Relaxed structures from a DFT study of an As dangling bond (backed by one Al, one Ga and one In) near the interface of Al2O3 on As-terminated In0.5Ga0.5As(001)

They can include metastable forms and reference structures, such as a clean host or a free molecule. Learned potentials proposed many of the starting structures, and made any amorphous part.

A reaction's end (Al58As56Ga24H5In24O82, net moment 1 μB), relaxed in r2SCAN:
249
Lattice="11.849 0 0 0 11.7451 0 -0.5169 -0.4714 31.2563" pbc="T T T"
As 0.889 0.691 0.223
As 7.975 2.056 0.228
As 4.149 4.712 0.237
As 8.121 7.747 0.25
As 10.656 4.841 0.426
H 5.258 5.734 0.423
As 0.68 6.507 0.532
As 3.446 9.322 0.645
As 9.614 9.698 0.629
In 5.788 8.724 1.547
In 11.808 2.74 1.555
Ga 2.638 11.451 1.594
Ga 8.536 0.003 1.735
In 5.741 2.923 1.675
Ga 2.635 5.714 1.926
Ga 9.006 5.939 1.864
In 11.693 8.618 1.898
As 4.111 1.291 2.991
As 10.094 1.379 3.109
As 7.397 4.407 3.105
As 4.2 7.191 3.19
As 7.264 10.169 3.195
As 1.426 4.097 3.293
As 1.404 10.129 3.314
As 10.138 7.284 3.515
Ga 8.702 2.827 4.568
In 5.665 11.661 4.622
Ga 2.865 2.71 4.663
In 5.732 5.71 4.686
Ga 2.823 8.636 4.676
In 11.598 11.619 4.668
In 11.73 5.635 4.762
Ga 8.658 8.75 4.762
As 1.442 1.285 6.118
As 7.331 1.359 6.063
As 4.186 4.19 6.148
As 10.037 4.222 6.148
As 4.145 10.15 6.133
As 1.468 7.174 6.152
As 7.302 7.22 6.154
As 10.052 10.173 6.193
Ga 8.682 -0.089 7.576
In 5.78 2.767 7.637
In 11.695 2.771 7.578
Ga 2.814 5.689 7.577
Ga 8.692 5.745 7.588
In 11.685 8.649 7.6
In 5.737 8.7 7.63
Ga 2.78 11.578 7.613
As 10.078 1.32 9.038
As 1.433 4.258 9.041
As 4.152 7.166 9.038
As 4.159 1.296 9.086
As 7.35 4.284 9.084
As 10.064 7.194 9.068
As 1.428 10.116 9.083
As 7.353 10.185 9.062
In 11.666 -0.142 10.521
Ga 2.789 2.793 10.508
Ga 8.746 2.801 10.49
In 11.65 5.686 10.515
Ga 2.794 8.602 10.51
Ga 8.717 8.714 10.52
In 5.778 -0.133 10.582
In 5.725 5.74 10.553
As 1.381 1.381 11.967
As 7.398 1.393 12
As 4.147 4.231 12.016
As 10.108 4.178 12.008
As 1.393 7.149 11.965
As 7.333 7.241 11.968
As 4.202 10.042 11.951
As 10.095 10.158 12.021
Ga 2.795 -0.173 13.241
Ga 8.698 5.707 13.32
Ga 2.696 5.648 13.441
Ga 8.784 -0.03 13.473
In 5.831 2.855 13.514
In -0.154 8.641 13.456
In -0.176 2.762 13.614
In 5.792 8.666 13.562
As 4.153 1.244 14.697
As 10.033 7.088 14.798
As 1.449 10.237 14.763
As 4.041 7.12 14.853
As 7.463 10.26 14.901
As 7.393 4.428 14.974
As 1.416 4.227 15.11
As 10.109 1.316 15.187
Ga 2.908 8.863 16.194
In 5.635 -0.14 16.313
Ga 2.8 2.474 16.346
Ga 8.859 8.688 16.258
In 5.604 5.757 16.439
Ga 8.674 2.94 16.503
In 11.571 5.772 16.463
In -0.068 11.458 16.593
As 0.856 7.945 17.446
As 6.626 7.941 17.525
As 4.558 3.619 17.626
As 2.148 0.536 17.728
As 6.898 1.838 17.733
As 4.702 9.607 17.8
H 8.272 -0.231 17.91
As 10.712 9.366 17.871
H 7.266 10.298 17.998
As 10.007 4.578 18.255
O 8.104 10.654 18.348
H 1.192 7.649 18.894
Al 3.052 3.955 19.42
O 1.46 4.71 19.748
O 9.818 -0.15 19.839
O 6.899 5.897 19.845
O 0.04 2.086 19.873
Al -0.128 3.861 19.871
Al 1.56 1.089 19.994
Al 8.66 5.746 20.005
Al 6.914 7.843 19.965
Al 7.415 1.831 20.131
Al 8.392 10.687 20.246
O 6.92 9.578 20.33
O 4.556 0.308 20.422
Al 10.419 1.281 20.437
O 2.795 2.455 20.448
O 8.77 7.519 20.442
O 9.069 2.471 20.481
O 3.844 5.153 20.552
O 7.219 0.203 20.822
O 6.018 2.783 20.78
Al 5.718 10.839 20.757
Al 4.442 1.91 20.881
Al 5.489 5.723 20.881
Al 2.167 5.854 21.044
O 5.452 7.484 21.117
O 1.085 -0.05 21.226
O 2.654 7.537 21.409
O 11.187 3.868 21.625
O 8.747 4.992 21.634
O 0.412 6.403 21.585
Al 9.8 8.324 21.726
O -0.31 8.903 21.821
O 9.139 9.984 21.803
Al 4.165 8.313 22.034
Al 9.316 3.356 22.074
O 4.756 10.022 22.077
O 10.449 1.087 22.258
Al 0.652 10.431 22.294
O 6.219 5.112 22.418
Al 1.086 7.886 22.359
Al 6.156 3.314 22.513
O 2.008 4.811 22.535
O 4.32 2.671 22.557
O 7.793 2.546 22.689
Al 0.191 5.04 22.652
Al 7.872 5.912 22.925
Al 9.766 11.239 22.863
Al 2.725 3.317 22.997
O 9.232 7.193 23.024
O 1.926 9.451 23.003
Al 11.382 2.083 23.41
O 1.252 2.483 23.433
O 11.328 10.865 23.643
Al 4.799 10.975 23.617
O 5.888 0.764 23.707
O 4.083 7.72 23.739
O 10.079 3.213 23.762
O 8.501 -0.054 23.975
Al 7.495 1.418 24.014
O 1.245 7.361 24.07
O 3.541 0.516 24.167
O 6.058 3.166 24.341
O -0.344 5.236 24.341
O 7.035 7.043 24.264
O 8.238 4.889 24.394
O 6.158 10.035 24.4
Al 4.64 1.928 24.489
Al 2.572 8.61 24.548
O 3.237 3.31 24.744
Al 8.772 7.572 24.72
Al 5.357 7.192 24.827
O 9.049 9.23 24.9
O 3.771 9.969 24.861
Al 9.919 4.568 25.035
Al 7.79 10.357 24.985
O -0.144 1.439 25.051
Al 6.638 4.633 25.135
Al -0.221 -0.302 25.292
Al 1.466 2.353 25.326
O 5.086 5.494 25.337
Al 0.837 6.174 25.312
Al 2.988 -0.327 25.689
O 7.927 1.658 25.775
O 1.277 10.714 25.838
Al 3.601 4.626 25.912
O 9.644 6.602 25.917
O 2.456 5.892 25.968
Al 5.345 9.87 26.018
O 2.433 1.255 26.34
O 4.952 1.921 26.3
O 0.954 3.633 26.347
O 2.228 8.436 26.312
O 10.281 -0.005 26.444
O 5.322 8.107 26.351
Al 9.586 1.693 26.545
O 9.837 3.516 26.479
O 7.086 10.309 26.62
Al 6.583 2.295 26.758
O 6.804 4.066 26.774
O 0.301 6.717 26.911
O 4.375 11.078 26.915
Al 10.548 7.47 27.232
O 11.115 9.179 27.241
Al 1.097 9.524 27.304
O 3.518 3.821 27.517
Al 2.129 6.977 27.497
Al 3.505 1.993 27.583
Al 10.613 10.774 27.932
Al 1.085 3.614 28.068
Al 5.189 7.6 28.072
Al 7.705 9.964 28.242
O 9.403 1.891 28.334
Al 9.683 3.681 28.315
O 3.819 6.497 28.262
O 8.437 8.385 28.256
O 0.46 11.08 28.332
O 6.919 1.962 28.418
Al 6.744 4.818 28.37
O 6.571 6.556 28.447
O 1.858 2.088 28.675
O 1.752 8.432 28.652
O 9.063 11.051 28.718
Al 4.753 11.17 28.679
O 11.336 4.058 28.761
O 8.449 4.881 28.791
O 1.666 5.262 28.751
O 10.336 6.705 28.842
O 4.683 9.128 28.822
O 4.471 1.293 28.935
Al 3.604 4.87 29.026
O 6.558 11.101 29.046
Al 8.436 6.821 29.104
Al 8.029 0.753 29.186
O 2.964 11.014 29.216
O 5.438 4.052 29.254
Al 1.527 0.405 29.353
Al -0.102 5.694 29.404
Al 3.027 9.253 29.593
Al 5.704 2.308 29.701
H 9.538 9.419 30.459

A reaction's end (Al58As56Ga24H5In24O82, net moment 1 μB), relaxed in r2SCAN:
249
Lattice="11.849 0 0 0 11.7451 0 -0.5169 -0.4714 31.2563" pbc="T T T"
As 0.894 0.677 0.215
As 8.001 2.033 0.202
As 4.171 4.725 0.25
As 8.127 7.744 0.244
As 10.66 4.843 0.448
H 5.278 5.748 0.447
As 0.685 6.505 0.549
As 3.45 9.317 0.641
As 9.622 9.691 0.622
In 11.815 2.73 1.547
In 5.795 8.724 1.535
Ga 2.645 11.447 1.588
Ga 8.545 -0.005 1.717
In 5.761 2.917 1.65
Ga 2.645 5.713 1.927
Ga 9.009 5.942 1.875
In 11.697 8.618 1.897
As 4.125 1.291 2.982
As 10.098 1.37 3.101
As 7.402 4.398 3.102
As 4.207 7.193 3.188
As 7.272 10.166 3.189
As 1.435 4.089 3.288
As 1.411 10.126 3.312
As 10.142 7.29 3.522
Ga 8.71 2.819 4.558
In 5.671 11.656 4.612
Ga 2.875 2.706 4.653
In 5.734 5.703 4.675
Ga 2.829 8.632 4.67
In 11.599 11.614 4.657
In 11.736 5.629 4.751
Ga 8.659 8.752 4.761
As 1.446 1.279 6.106
As 7.339 1.352 6.059
As 4.192 4.187 6.147
As 10.042 4.216 6.139
As 1.476 7.166 6.148
As 7.303 7.213 6.147
As 4.152 10.144 6.128
As 10.057 10.174 6.193
Ga 8.688 -0.091 7.575
In 5.79 2.764 7.627
In 11.702 2.766 7.564
Ga 2.82 5.686 7.576
Ga 8.695 5.739 7.573
In 11.693 8.645 7.587
In 5.736 8.687 7.622
Ga 2.779 11.572 7.595
As 10.089 1.321 9.038
As 1.436 4.249 9.038
As 4.155 7.16 9.049
As 10.07 7.188 9.048
As 4.155 1.291 9.062
As 7.356 4.283 9.077
As 1.438 10.108 9.078
As 7.354 10.175 9.052
In -0.169 -0.148 10.509
Ga 2.802 2.786 10.493
Ga 8.754 2.805 10.481
In 11.655 5.688 10.496
Ga 2.796 8.601 10.518
Ga 8.719 8.698 10.497
In 5.757 -0.15 10.551
In 5.734 5.731 10.557
As 1.416 1.356 11.964
As 7.361 1.4 11.955
As 4.152 4.213 12.011
As 10.107 4.198 12.007
As 1.384 7.148 11.967
As 7.348 7.238 11.966
As 4.211 10.037 11.964
As 10.101 10.144 11.993
Ga 2.852 -0.149 13.277
Ga 8.713 5.73 13.348
Ga 8.703 -0.082 13.371
Ga 2.706 5.643 13.42
In -0.102 2.809 13.549
In 5.818 2.834 13.528
In -0.193 8.612 13.463
In 5.82 8.665 13.567
As 1.502 10.158 14.724
As 4.247 1.173 14.77
As 4.083 7.08 14.824
As 10.001 7.127 14.863
As 7.489 10.258 14.92
As 9.888 1.532 14.973
As 7.364 4.449 14.966
As 1.438 4.231 15.112
H 10.615 0.576 15.937
Ga 2.984 8.802 16.17
Ga 2.875 2.498 16.305
Ga 8.8 8.728 16.374
In 5.789 -0.18 16.46
In 5.626 5.777 16.472
In 11.567 5.771 16.459
Ga 8.597 3.052 16.586
In 0.325 11.072 16.87
As 0.921 7.89 17.478
As 6.635 7.958 17.55
As 4.568 3.64 17.655
As 2.323 0.59 17.794
As 6.887 1.856 17.794
As 4.709 9.577 17.804
As 10.681 9.254 18.023
H 8.908 11.381 18.145
As 9.984 4.602 18.251
O 8.424 10.651 18.541
H 1.301 7.579 18.91
Al 3.036 3.978 19.438
O 1.439 4.729 19.747
O 0.021 2.096 19.824
O 6.84 5.86 19.833
Al -0.144 3.886 19.865
Al 1.565 1.13 19.994
Al 8.594 5.695 20.031
Al 6.881 7.825 19.986
Al 7.384 1.799 20.19
O 6.823 9.557 20.296
Al 8.342 10.584 20.317
O 4.527 0.325 20.427
O 9.057 2.416 20.438
O 2.775 2.474 20.448
O 8.713 7.456 20.482
Al 10.474 1.332 20.578
O 3.81 5.153 20.586
O 9.918 -0.28 20.676
Al 5.681 10.837 20.742
O 5.99 2.764 20.821
O 7.197 0.169 20.86
Al 4.405 1.915 20.929
Al 5.457 5.708 20.906
Al 2.135 5.851 21.084
O 5.425 7.465 21.126
O 1.038 -0.012 21.182
O 2.631 7.542 21.422
O 11.166 3.923 21.591
O 8.694 4.916 21.633
O 0.396 6.427 21.604
Al 9.744 8.262 21.789
O 11.479 8.916 21.829
Al 4.15 8.316 22.033
O 8.895 9.777 21.951
Al 9.347 3.291 22.102
O 4.719 10.031 22.069
Al 0.604 10.463 22.25
O 10.394 1.413 22.371
O 6.191 5.103 22.433
Al 1.056 7.924 22.356
Al 6.146 3.307 22.544
O 4.264 2.679 22.588
O 1.941 4.773 22.553
Al 9.719 11.292 22.552
O 7.79 2.536 22.698
Al 0.125 5.078 22.675
Al 7.854 5.872 22.932
O 1.885 9.497 22.975
Al 2.677 3.311 23.087
O 9.275 7.076 23.065
O 11.27 11.014 23.507
Al 11.323 2.211 23.596
O 1.219 2.443 23.584
Al 4.802 10.988 23.606
O 5.888 0.781 23.698
O 4.065 7.734 23.738
O 10.075 3.408 23.814
O 8.539 -0.087 23.861
Al 7.532 1.357 23.982
O 1.246 7.415 24.07
O 3.543 0.533 24.177
O 7.018 7.092 24.213
O 6.019 3.187 24.353
O 8.179 4.929 24.446
O -0.321 5.301 24.382
O 6.175 10.048 24.367
Al 4.643 1.935 24.509
Al 2.561 8.654 24.526
Al 8.752 7.528 24.725
O 3.232 3.322 24.806
Al 5.355 7.217 24.814
O 3.775 9.984 24.839
Al 7.85 10.328 24.902
O 9.078 9.161 24.961
Al 9.891 4.714 25.113
Al -0.314 -0.316 25.212
O -0.319 1.51 25.226
Al 6.601 4.627 25.164
Al 0.846 6.245 25.321
Al 1.446 2.348 25.436
O 5.08 5.528 25.364
Al 2.978 -0.33 25.676
O 7.989 1.662 25.72
O 1.223 10.74 25.758
Al 3.6 4.653 25.946
O 9.638 6.55 25.935
O 2.448 5.916 25.987
Al 5.389 9.891 25.993
O 4.984 1.899 26.313
O 5.338 8.129 26.346
O 2.225 8.474 26.298
O 10.216 -0.099 26.401
O 2.438 1.234 26.384
O 0.955 3.631 26.432
Al 9.707 1.704 26.455
O 9.838 3.569 26.492
O 7.134 10.322 26.562
Al 6.639 2.269 26.724
O 6.792 4.047 26.788
O 0.298 6.747 26.929
O 4.383 11.061 26.903
Al 10.522 7.485 27.257
O 11.128 9.174 27.259
Al 1.09 9.547 27.28
O 3.551 3.826 27.538
Al 2.129 7.013 27.498
Al 3.546 1.994 27.595
Al 10.628 10.777 27.906
Al 1.086 3.602 28.144
Al 5.195 7.602 28.062
O 8.482 8.347 28.195
Al 7.75 9.944 28.178
O 9.469 1.854 28.272
Al 9.691 3.66 28.301
O 3.816 6.505 28.265
O 0.48 11.105 28.296
O 6.972 1.945 28.392
Al 6.75 4.803 28.378
O 6.574 6.547 28.444
O 1.76 8.458 28.642
O 1.896 2.091 28.717
O 9.097 11.012 28.73
Al 4.781 11.151 28.662
O 11.33 4.043 28.814
O 8.454 4.863 28.801
O 1.67 5.249 28.797
O 4.693 9.122 28.829
O 4.513 1.274 28.934
O 10.339 6.692 28.86
Al 3.603 4.878 29.04
O 6.593 11.07 28.997
Al 8.082 0.73 29.136
Al 8.443 6.801 29.095
O 2.985 11.019 29.218
Al 1.548 0.4 29.348
O 5.466 4.03 29.282
Al -0.103 5.688 29.422
Al 3.037 9.26 29.588
Al 5.758 2.283 29.675
H 9.544 9.414 30.454

A reaction's end (Al58As56Ga24H5In24O82, net moment 1 μB), relaxed in r2SCAN:
249
Lattice="11.849 0 0 0 11.7451 0 -0.5169 -0.4714 31.2563" pbc="T T T"
As 0.921 0.736 0.214
As 4.134 4.71 0.204
As 7.962 2.089 0.259
As 8.113 7.743 0.254
As 10.632 4.818 0.397
H 5.241 5.729 0.425
As 0.654 6.488 0.502
As 3.459 9.347 0.632
As 9.596 9.701 0.644
In 11.791 2.745 1.562
In 5.781 8.716 1.554
Ga 2.634 11.46 1.598
Ga 8.518 0.003 1.745
In 5.71 2.929 1.681
Ga 8.991 5.929 1.85
Ga 2.61 5.703 1.9
In 11.678 8.597 1.886
As 4.09 1.294 3
As 10.075 1.377 3.109
As 7.371 4.41 3.103
As 4.171 7.18 3.173
As 7.243 10.168 3.201
As 1.406 4.102 3.291
As 1.38 10.123 3.295
As 10.118 7.272 3.508
Ga 8.672 2.822 4.563
In 5.637 11.652 4.628
Ga 2.833 2.707 4.666
In 5.697 5.704 4.682
Ga 2.791 8.625 4.659
In 11.571 11.603 4.662
In 11.702 5.628 4.765
Ga 8.633 8.738 4.757
As 1.406 1.276 6.113
As 7.303 1.351 6.059
As 4.152 4.186 6.15
As 10.003 4.213 6.142
As 1.437 7.172 6.148
As 7.266 7.214 6.148
As 4.106 10.135 6.122
As 10.019 10.165 6.19
Ga 8.645 -0.101 7.577
In 5.744 2.751 7.631
In 11.652 2.756 7.576
Ga 2.772 5.683 7.577
Ga 8.651 5.733 7.58
In 11.645 8.636 7.597
In 5.691 8.685 7.624
Ga 2.74 11.561 7.603
As 10.035 1.311 9.041
As 1.384 4.25 9.035
As 4.106 7.156 9.042
As 4.12 1.273 9.071
As 7.309 4.272 9.075
As 10.019 7.181 9.059
As 1.383 10.105 9.078
As 7.303 10.169 9.053
In 11.62 -0.159 10.52
Ga 2.745 2.772 10.481
Ga 8.7 2.798 10.492
In 5.674 5.713 10.546
In 11.599 5.678 10.515
Ga 2.738 8.59 10.511
Ga 8.656 8.688 10.509
In 5.732 -0.152 10.582
As 1.339 1.375 11.95
As 7.348 1.384 11.992
As 4.097 4.194 11.998
As 10.055 4.18 12.018
As 1.34 7.136 11.973
As 7.279 7.207 11.965
As 4.147 10.028 11.951
As 10.029 10.138 11.996
Ga 2.75 -0.17 13.233
Ga 2.642 5.602 13.423
Ga 8.633 5.689 13.353
In 11.6 8.613 13.443
Ga 8.734 -0.048 13.454
In 5.769 2.822 13.515
In 5.726 8.626 13.548
In -0.211 2.758 13.596
As 4.08 1.243 14.726
As 1.344 10.254 14.713
As 3.999 7.042 14.842
As 9.935 7.105 14.831
As 7.376 10.251 14.851
As 7.298 4.402 15.006
As 10.089 1.298 15.14
As 1.364 4.216 15.118
Ga 2.727 8.767 16.056
In 5.59 -0.169 16.291
Ga 8.771 8.775 16.265
Ga 2.768 2.505 16.395
Ga 8.638 2.895 16.436
In 11.478 5.738 16.448
In 5.507 5.692 16.537
In -0.093 11.488 16.591
As 0.73 7.932 17.42
As 6.604 7.924 17.481
O 8.334 -0.127 17.645
As 4.64 9.481 17.586
As 4.574 3.499 17.725
As 2.118 0.564 17.772
As 7.238 1.354 17.766
As 10.64 9.413 17.856
H 9.045 -0.05 18.322
As 9.983 4.492 18.253
H 1.142 7.686 18.858
Al 3.046 3.98 19.439
H 4.695 9.871 19.382
O 1.444 4.707 19.743
O 9.704 -0.215 19.802
O 6.918 5.928 19.829
Al -0.132 3.795 19.863
Al 6.958 7.872 19.911
O 0.043 2.011 19.971
Al 8.674 5.733 19.979
Al 1.617 1.09 20.079
Al 7.468 1.783 20.23
O 7.023 9.617 20.205
O 4.534 0.404 20.417
O 8.826 7.505 20.396
Al 10.465 1.11 20.547
O 9.154 2.358 20.535
O 3.858 5.197 20.547
Al 8.368 10.699 20.524
O 2.777 2.537 20.626
Al 5.604 10.795 20.603
O 6.11 2.85 20.733
Al 4.514 2.012 20.822
O 7.154 0.188 20.925
Al 5.51 5.781 20.877
Al 2.166 5.881 21.036
O 5.488 7.545 21.086
O 1.153 -0.071 21.286
O 2.673 7.558 21.408
O 11.176 3.908 21.595
O 8.769 4.993 21.617
O 0.42 6.433 21.593
Al 9.884 8.28 21.658
O -0.267 8.933 21.843
O 9.177 9.91 21.892
Al 9.365 3.361 22.029
Al 4.186 8.36 22.015
O 4.784 10.059 22.076
O 10.534 0.802 22.315
O 6.268 5.178 22.416
Al 1.121 7.896 22.386
Al 0.684 10.444 22.376
O 4.427 2.724 22.531
Al 6.205 3.381 22.487
O 2.016 4.814 22.506
Al 0.211 5.04 22.632
O 7.82 2.591 22.656
Al 2.74 3.267 22.81
Al 7.952 5.943 22.929
O 9.318 7.205 22.993
O 1.968 9.442 23.037
Al 9.766 10.878 23.242
O 1.269 2.472 23.344
Al 11.44 1.9 23.373
Al 4.835 11.023 23.596
O 10.127 3.056 23.694
O 4.133 7.752 23.725
O 5.924 0.799 23.759
O 11.444 10.765 23.83
O 8.508 0.062 24.028
Al 7.509 1.519 24.028
O 3.569 0.56 24.14
O 1.268 7.338 24.087
O 7.121 7.11 24.233
O 6.144 3.2 24.331
O -0.372 5.216 24.324
O 8.338 4.902 24.398
O 6.174 10.063 24.401
Al 4.671 1.982 24.459
O 9.093 9.479 24.547
Al 8.841 7.756 24.629
Al 2.62 8.61 24.564
O 3.252 3.343 24.651
Al 5.426 7.228 24.792
Al 9.986 4.351 24.921
O 3.802 10.007 24.867
O -0.012 1.436 25.045
Al 7.755 10.491 24.99
Al 6.712 4.67 25.13
Al 1.549 2.421 25.246
O 5.15 5.524 25.288
Al 0.85 6.131 25.323
Al -0.105 -0.259 25.413
Al 3.054 -0.263 25.686
O 7.931 1.701 25.822
Al 3.641 4.658 25.834
O 2.503 5.931 25.949
O 1.388 10.771 25.94
O 9.604 6.992 25.96
Al 5.354 9.888 26.01
O 2.488 1.332 26.308
O 4.974 2.006 26.281
O 1 3.714 26.266
O 5.362 8.129 26.327
O 2.267 8.465 26.323
O 10.339 0.06 26.494
O 9.887 3.496 26.464
Al 9.565 1.701 26.61
O 7.148 10.292 26.624
Al 6.591 2.359 26.783
O 6.85 4.122 26.772
O 0.327 6.74 26.911
O 4.447 11.148 26.899
Al 10.615 7.577 27.249
O 11.175 9.276 27.268
Al 1.169 9.58 27.341
O 3.544 3.887 27.47
Al 2.177 7.01 27.482
Al 3.533 2.066 27.557
Al 1.132 3.685 28
Al 10.656 10.847 28.004
Al 5.239 7.649 28.057
Al 9.723 3.736 28.323
O 3.868 6.554 28.256
Al 7.725 10.044 28.284
O 6.932 2.049 28.448
O 9.413 1.958 28.383
Al 6.786 4.876 28.364
O 6.622 6.611 28.426
O 8.443 8.489 28.38
O 0.501 11.154 28.373
O 1.884 2.16 28.64
O -0.466 4.132 28.703
O 1.712 5.329 28.709
O 1.801 8.472 28.663
O 9.084 11.139 28.744
Al 4.783 11.246 28.665
O 8.495 4.943 28.771
O 10.373 6.785 28.841
O 4.732 9.185 28.795
O 4.486 1.366 28.919
Al 3.649 4.922 28.992
O 6.577 11.196 29.036
Al 8.471 6.883 29.103
Al 8.034 0.832 29.225
O 5.457 4.129 29.237
O 3.007 11.066 29.204
Al 1.578 0.483 29.359
Al -0.052 5.765 29.35
Al 3.085 9.3 29.592
Al 5.7 2.385 29.721
H 9.514 9.431 30.474
